Relaxed structures: P-6m2 WC(10-10) on Fm-3m VN(100)

1 cell of WC(10-10) on 1 of VN(100), with [1-210] along [011]; the film is strained by +2.3% and −0.2% in the plane and −0.7% along its normal. The learned potential PET-MAD placed the film on the substrate, for up to three pairs of terminations. DFT then relaxed up to 6 Å on each side of the interface, with the rest of the substrate held and the rest of the film rigid, and the same atoms of each slab alone.

The interface (5 C, 6 N, 6 V and 5 W atoms), relaxed in r2SCAN+rVV10:
22
Lattice="2.8987 0 0 0 2.8987 0 0 0 38.4" pbc="T T F"
N 0.005 0.003 7.575
V 1.45 1.45 7.824
V 0.002 2.895 9.625
N 1.453 1.447 9.736
N 0 0 11.771
V 1.449 1.449 11.771
N 1.486 1.451 13.779
V 0.04 0.003 13.857
V 1.499 1.446 15.874
N 0.053 2.897 15.892
N 1.504 1.447 17.791
V 0.057 2.897 18.377
C 0.06 1.447 19.991
W 1.51 2.897 20.805
C 1.513 1.447 22.478
W 0.064 2.897 23.31
C 0.068 1.447 24.983
W 1.513 2.897 25.815
C 1.512 1.447 27.478
W 0.062 2.898 28.326
C 0.058 1.447 30.029
W 1.507 2.896 30.738

The strained slab of P-6m2 WC(10-10) alone (5 C and 5 W atoms), relaxed in r2SCAN+rVV10:
10
Lattice="2.8987 0 0 0 2.8987 0 0 0 24" pbc="T T F"
C 0.157 1.444 6.733
W 1.606 2.893 7.322
C 1.606 1.444 9.027
W 0.157 2.893 9.843
C 0.159 1.444 11.517
W 1.604 2.894 12.349
C 1.603 1.444 14.011
W 0.153 2.895 14.859
C 0.149 1.444 16.562
W 1.598 2.893 17.272
